Relaxed point defects in NaB13C2 (Imma)

Each is one defect in a periodic cell, named by the atoms that it adds and removes. Nearby atoms may have rearranged, and its site needn't be the most stable one. Unless it was free, the lattice is the bulk crystal's, which may come from another functional.

C in place of one B atom (B207C33Na16, charge +1), relaxed in r2SCAN:
256
Lattice="0 -10.9167 8.0704 0 10.9167 8.0704 -11.3203 0 8.0704" pbc="T T T"
B -0.909 -0.757 1.279
C -0.001 0.725 1.35
B -1.913 -0.732 2.738
C 0 1.286 2.791
B -0.001 2.737 2.794
B -1.383 0.78 3.578
B -2.821 -1.818 3.909
B -2.819 1.816 4.134
B -4.255 -0.783 4.436
B -1.383 -0.785 4.435
B -1.394 -4.683 4.455
C -0.001 -4.155 5.113
C -5.65 -1.317 5.084
C -0.001 -1.328 5.083
C -0.001 6.766 5.095
B -0.001 -2.741 5.212
B -3.726 0.728 5.306
B -1.895 0.728 5.299
B -1.927 4.73 5.328
B -2.819 -0.81 5.438
B -2.828 -4.65 5.458
B -5.659 -0.816 6.643
B -0.001 -0.824 6.646
B -0.002 -4.674 6.662
B -0.001 6.267 6.654
B -0.916 -6.209 6.792
B -6.571 0.721 6.775
B -4.748 0.723 6.774
B -0.907 0.718 6.775
Na -2.828 2.726 6.79
B -0.913 4.73 6.787
B -2.826 -2.738 6.9
C -2.823 -4.151 7.02
C -2.832 -1.321 6.992
B -9.888 -0.802 7.644
B -7.096 -0.787 7.649
B -4.226 -0.787 7.646
B -1.437 -0.792 7.647
B -4.224 -4.681 7.659
B -1.436 -4.699 7.667
B -4.229 6.235 7.659
B -1.437 6.236 7.659
B -0.002 -9.127 7.931
B -5.665 1.813 7.947
B -0.001 1.807 7.947
B 0 -7.299 7.97
B -5.661 3.641 7.954
B -0.001 3.64 7.953
B -0.002 -3.671 8.197
B -5.658 -3.649 8.187
B -5.661 -1.818 8.182
B 0 -1.828 8.184
B -0.001 7.261 8.191
B 0 9.086 8.169
B -1.44 -6.264 8.494
B -4.231 -6.246 8.486
B -9.894 0.761 8.481
B -7.102 0.777 8.473
B -4.227 0.78 8.476
B -1.438 0.775 8.475
B -4.226 4.67 8.486
B -1.437 4.671 8.486
C -2.801 -9.611 9.118
C -2.841 -6.784 9.139
C -8.521 1.305 9.118
C -2.831 1.311 9.124
C -8.481 4.132 9.139
C -2.831 4.138 9.133
B -2.827 -8.195 9.235
B -8.495 2.722 9.235
B -2.831 2.724 9.236
B -10.413 -0.757 9.349
B -6.572 -0.729 9.348
B -4.751 -0.728 9.349
B -0.912 -0.733 9.348
B -0.911 -4.759 9.37
B -6.57 -4.738 9.359
B -4.75 -4.739 9.358
Na -8.453 -2.769 9.351
Na -2.833 -2.736 9.351
B -6.571 6.179 9.359
B -4.751 6.179 9.359
B -0.911 6.177 9.359
Na -2.867 8.148 9.352
B -5.663 -6.276 9.491
B 0 -6.307 9.5
B -5.665 0.811 9.48
B -0.001 0.804 9.479
B -5.66 4.641 9.491
B -0.001 4.64 9.49
B -2.826 -10.109 10.675
B -2.837 -6.275 10.695
B -8.495 0.807 10.675
B -2.832 0.809 10.682
B -8.486 4.641 10.695
B -2.83 4.64 10.69
B -9.403 -4.74 10.823
B -7.582 -4.739 10.823
B -3.744 -4.737 10.822
B -1.924 -4.742 10.825
Na -11.318 -2.774 10.841
Na -5.65 -2.733 10.817
B -9.41 -0.732 10.808
B -7.587 -0.729 10.805
B -3.743 -0.729 10.814
B -1.921 -0.73 10.814
B -7.579 6.179 10.822
B -3.741 6.176 10.823
B -1.92 6.177 10.823
Na -5.663 8.182 10.818
B -3.736 10.188 10.806
B -5.662 -8.19 10.937
B -5.659 2.726 10.937
B 0 2.723 10.926
C -5.663 -6.778 11.049
C -5.665 1.311 11.038
C -0.001 1.309 11.038
C -5.659 4.138 11.049
C -0.001 4.135 11.046
C -0.002 -6.793 11.104
B -9.938 0.781 11.649
B -4.26 -10.135 11.68
B -7.057 -6.244 11.695
B -4.271 -6.244 11.697
B -1.406 -6.243 11.704
B -7.061 0.78 11.68
B -4.268 0.778 11.686
B -1.396 0.779 11.686
B -9.917 4.673 11.704
B -7.052 4.672 11.696
B -4.265 4.671 11.695
B -1.395 4.669 11.694
B -8.495 -3.65 11.989
B -2.833 -3.648 11.989
B -8.502 -1.819 11.979
B -2.833 -1.819 11.984
B -8.49 7.268 11.989
B -2.827 7.267 11.988
B -8.49 -7.277 12.223
B -2.835 -7.274 12.224
B -8.502 1.816 12.205
B -2.833 1.811 12.218
B -8.487 3.642 12.223
B -2.831 3.64 12.224
B -9.927 -4.683 12.526
B -7.058 -4.677 12.522
B -4.269 -4.678 12.522
B -1.4 -4.678 12.523
B -9.939 -0.785 12.506
B -7.066 -0.785 12.506
B -4.27 -0.788 12.514
B -1.398 -0.788 12.514
B -9.923 6.237 12.523
B -7.053 6.238 12.521
B -4.264 6.239 12.523
B -7.051 10.128 12.513
C -5.663 -4.144 13.169
C -5.671 -1.316 13.154
C -0.001 -1.324 13.16
C -5.66 6.773 13.168
B -5.668 -2.73 13.269
B -0.001 -2.739 13.264
B -5.654 8.186 13.269
B -7.577 -10.197 13.385
Na -5.661 -8.185 13.389
B -9.4 -6.192 13.394
B -7.58 -6.185 13.394
B -3.746 -6.187 13.396
B -9.425 0.727 13.37
B -7.595 0.726 13.377
B -3.744 0.72 13.385
B -1.926 0.72 13.388
Na -5.665 2.731 13.389
Na 0.001 2.734 13.356
Na -11.319 2.757 13.392
B -9.395 4.729 13.399
B -7.576 4.729 13.396
B -3.741 4.731 13.394
B -1.921 4.725 13.394
B -8.493 -4.65 13.528
B -2.834 -4.649 13.525
B -8.502 -0.811 13.508
B -2.833 -0.818 13.517
B -8.488 6.267 13.525
B -8.488 10.098 13.517
B -5.664 -4.65 14.725
B -5.663 -0.816 14.713
B 0 -0.83 14.71
B -5.659 6.267 14.725
Na -8.457 -8.181 14.841
B -10.415 0.719 14.845
B -6.575 0.722 14.845
B -4.751 0.721 14.846
B -0.905 0.707 14.848
Na -2.864 2.735 14.841
B -10.408 -6.208 14.861
B -6.572 -6.187 14.857
B -4.753 -6.188 14.858
Na -8.494 2.725 14.861
B -10.411 4.73 14.857
B -6.571 4.729 14.858
B -4.752 4.729 14.856
B -8.496 -2.738 14.97
B -2.835 -2.738 14.971
B -8.487 8.179 14.97
C -8.5 -4.152 15.091
C -2.834 -4.148 15.085
C -8.49 -1.321 15.062
C -2.828 -1.322 15.078
C -8.489 6.769 15.084
C -8.494 9.595 15.078
B -9.887 -4.698 15.736
B -7.098 -4.68 15.731
B -9.885 -0.792 15.717
B -7.096 -0.788 15.718
B -4.227 -0.788 15.72
B -1.433 -0.803 15.714
B -9.885 6.236 15.729
B -7.093 6.236 15.73
B -5.657 1.812 16.018
B -5.663 3.641 16.024
B -5.663 -3.649 16.258
B -5.66 -1.819 16.253
B -9.884 0.776 16.545
B -7.094 0.78 16.548
B -4.219 0.776 16.543
B -9.881 -6.264 16.563
B -7.092 -6.245 16.557
B -1.429 0.76 16.551
B -9.885 4.67 16.556
B -7.097 4.671 16.557
C -8.49 1.31 17.195
C -8.491 4.137 17.203
B -8.491 2.724 17.307
B -10.409 -4.759 17.439
Na -8.488 -2.736 17.421
B -10.408 -0.732 17.418
B -6.569 -0.729 17.42
B -4.748 -0.729 17.418
B -10.409 6.177 17.429
B -5.655 0.81 17.551
B -8.49 0.808 18.753
B -8.492 4.64 18.76
B -9.4 -4.743 18.895
Na -11.316 -2.735 18.883
B -9.401 -0.73 18.885
B -7.58 -0.73 18.884
C -5.656 1.311 19.109
B -9.926 0.78 19.757
B -7.053 0.778 19.756
B -9.927 4.669 19.764
B -8.489 -1.819 20.055
B -8.488 1.811 20.289
B -9.924 -0.787 20.585
B -9.394 0.72 21.459
B -10.417 0.708 22.918

One Na vacancy (B208C32Na15, charge -1), relaxed in r2SCAN:
255
Lattice="0 -10.9167 8.0704 0 10.9167 8.0704 -11.3203 0 8.0704" pbc="T T T"
B -0.908 -0.721 1.287
B 0 0.825 1.432
B -2.827 0.81 2.621
B -1.92 -0.724 2.75
C 0 1.311 2.985
B 0 2.729 3.019
B -4.262 0.781 3.622
B -1.389 0.784 3.63
B -2.832 -1.817 3.916
B -2.824 1.812 4.152
B -4.266 -0.785 4.447
B -1.397 -0.784 4.449
C 0 -4.146 5.095
C -5.664 -1.316 5.094
C 0 -1.322 5.092
C 0 6.78 5.091
B 0 -2.732 5.201
B -3.736 0.724 5.321
B -1.913 0.721 5.321
B -1.914 4.738 5.321
B -2.832 -0.815 5.45
B 0 6.27 6.65
B 0 -4.65 6.652
B -5.66 -0.812 6.652
B 0 -0.812 6.651
Na -2.656 2.729 6.734
B -0.91 -6.187 6.787
B -6.569 0.726 6.783
B -4.746 0.726 6.783
B -0.904 0.73 6.765
B -0.904 4.728 6.765
B -2.829 -2.73 6.902
C -2.829 -4.145 7.008
C -2.831 -1.318 7.011
B -4.225 -4.677 7.654
B -1.434 -4.679 7.658
B -9.887 -0.779 7.658
B -7.096 -0.782 7.655
B -4.225 -0.782 7.655
B -1.432 -0.782 7.653
B -4.225 6.241 7.654
B -1.432 6.24 7.652
B 0 1.817 7.933
B 0 3.641 7.933
B -0.001 -9.1 7.959
B -0.001 -7.275 7.959
B -5.659 1.814 7.952
B -5.659 3.644 7.952
B -5.66 -3.645 8.186
B 0 -3.648 8.186
B -5.661 -1.813 8.186
B 0 -1.816 8.189
B 0 7.274 8.188
B 0 9.106 8.187
B -4.226 -6.242 8.483
B -1.433 -6.244 8.489
B -9.888 0.787 8.488
B -7.095 0.784 8.483
B -4.224 0.784 8.481
B -1.43 0.783 8.473
B -4.224 4.674 8.48
B -1.43 4.676 8.473
C -2.832 -9.6 9.131
C -2.832 -6.774 9.131
C -8.489 1.316 9.131
C -2.829 1.315 9.125
C -8.489 4.142 9.131
C -2.829 4.143 9.125
B -2.827 -8.187 9.244
B -8.494 2.729 9.244
B -2.835 2.729 9.218
B -6.57 -4.733 9.355
B -4.749 -4.733 9.354
B -0.908 -4.736 9.357
Na -8.5 -2.728 9.35
Na -2.82 -2.73 9.351
B -10.412 -0.721 9.358
B -6.571 -0.725 9.355
B -4.75 -0.724 9.355
B -0.909 -0.725 9.354
B -6.57 6.184 9.355
B -4.749 6.183 9.354
B -0.909 6.184 9.353
Na -2.82 8.189 9.351
B -5.661 -6.27 9.486
B 0 -6.282 9.502
B -5.66 0.813 9.486
B 0 0.814 9.478
B -5.66 4.646 9.486
B 0 4.644 9.478
B -2.827 -6.269 10.691
B -8.494 0.81 10.691
B -2.829 0.815 10.684
B -8.493 4.648 10.691
B -2.829 4.643 10.684
B -9.403 -4.736 10.817
B -7.582 -4.735 10.817
B -3.741 -4.732 10.818
B -1.92 -4.734 10.82
Na -11.316 -2.723 10.818
Na -5.656 -2.729 10.818
B -9.402 -0.724 10.821
B -7.581 -0.728 10.819
B -3.74 -0.723 10.818
B -1.92 -0.724 10.817
B -7.58 6.186 10.818
B -3.739 6.181 10.817
B -1.919 6.181 10.817
Na -5.656 8.188 10.818
B -3.741 10.189 10.819
B -5.658 -8.187 10.938
B -5.662 2.729 10.939
B 0 2.729 10.93
C -5.66 -6.774 11.044
C -5.661 1.316 11.045
C 0 1.317 11.041
C -5.661 4.143 11.044
C 0 4.142 11.041
C 0 -6.77 11.055
B -7.056 -6.243 11.689
B -4.262 -6.24 11.692
B -1.389 -6.242 11.701
B -9.932 0.785 11.701
B -7.059 0.781 11.692
B -4.265 0.785 11.69
B -1.395 0.784 11.689
B -9.932 4.674 11.7
B -7.059 4.677 11.692
B -4.265 4.673 11.69
B -1.395 4.673 11.689
B -8.492 -3.647 11.986
B -2.833 -3.642 11.986
B -8.489 -1.817 11.986
B -2.83 -1.811 11.987
B -8.489 7.275 11.985
B -2.829 7.27 11.986
B -8.49 -7.274 12.221
B -2.824 -7.27 12.223
B -8.496 1.812 12.223
B -2.83 1.815 12.22
B -8.496 3.647 12.222
B -2.83 3.643 12.221
B -9.926 -4.679 12.518
B -7.058 -4.678 12.517
B -4.266 -4.673 12.517
B -1.397 -4.674 12.52
B -9.924 -0.783 12.52
B -7.055 -0.786 12.517
B -4.263 -0.78 12.519
B -1.395 -0.78 12.518
B -9.923 6.242 12.519
B -7.055 6.244 12.517
B -4.263 6.239 12.518
B -1.394 6.238 12.517
C -5.664 -4.142 13.164
C -5.657 -1.316 13.164
C 0 -1.312 13.166
C -5.656 6.774 13.163
B -5.661 -2.729 13.271
B 0 -2.727 13.271
B -5.661 8.187 13.271
B -7.58 -10.189 13.39
Na -5.622 -8.188 13.393
B -9.401 -6.187 13.391
B -7.58 -6.186 13.39
B -3.736 -6.182 13.391
B -9.406 0.721 13.392
B -7.584 0.723 13.391
B -3.74 0.728 13.39
B -1.919 0.728 13.39
Na -5.703 2.729 13.396
Na -0.003 2.729 13.391
B -9.406 4.738 13.391
B -7.584 4.735 13.391
B -3.74 4.731 13.39
B -1.919 4.731 13.391
B -8.492 -4.649 13.521
B -2.832 -4.643 13.519
B -8.489 -0.816 13.52
B -2.829 -0.809 13.522
B -8.488 6.274 13.519
B -2.829 6.268 13.521
B -5.66 -4.647 14.721
B -5.661 -0.812 14.722
B 0 -0.808 14.723
B -5.661 6.27 14.722
B -10.417 0.73 14.836
Na -8.659 2.729 14.804
B -10.417 4.728 14.835
Na -8.487 -8.188 14.863
B -10.412 -6.188 14.857
B -6.569 -6.185 14.853
B -4.747 -6.185 14.853
B -6.575 0.725 14.853
B -4.753 0.727 14.853
B -0.91 0.728 14.857
Na -2.834 2.729 14.863
B -6.576 4.733 14.853
B -4.753 4.732 14.853
B -8.492 -2.73 14.972
B -2.829 -2.728 14.972
B -8.492 8.189 14.972
C -8.492 -4.145 15.078
C -2.831 -4.14 15.081
C -8.49 -1.318 15.082
C -2.829 -1.314 15.079
C -8.489 6.777 15.08
C -8.492 9.603 15.079
B -9.887 -4.68 15.727
B -7.095 -4.676 15.725
B -9.889 -0.782 15.723
B -7.096 -0.783 15.726
B -4.226 -0.781 15.725
B -1.434 -0.779 15.729
B -9.889 6.24 15.722
B -7.095 6.242 15.725
B -5.662 1.814 16.022
B -5.663 3.645 16.022
B -5.66 -3.645 16.256
B -5.66 -1.813 16.257
B -9.89 0.783 16.543
B -9.891 4.675 16.543
B -9.888 -6.245 16.559
B -7.095 -6.241 16.554
B -7.097 0.784 16.551
B -4.225 0.784 16.553
B -1.433 0.786 16.559
B -7.097 4.675 16.551
C -8.492 1.315 17.196
C -8.492 4.143 17.195
B -8.486 2.729 17.288
B -10.412 -4.737 17.427
Na -8.5 -2.73 17.421
B -10.411 -0.725 17.424
B -6.57 -0.724 17.425
B -4.749 -0.724 17.426
B -10.411 6.184 17.423
B -5.661 0.813 17.556
B -8.492 0.815 18.754
B -8.492 4.643 18.754
B -9.401 -4.735 18.89
Na -11.316 -2.736 18.889
B -9.402 -0.723 18.888
B -7.582 -0.724 18.888
C -5.66 1.316 19.115
B -9.926 0.785 19.76
B -7.056 0.784 19.76
B -9.926 4.673 19.76
B -8.492 -1.811 20.057
B -8.49 1.815 20.29
B -9.926 -0.779 20.589
B -7.058 -0.781 20.588
B -9.4 0.729 21.461
B -8.492 -0.809 21.592
B -10.411 0.729 22.927
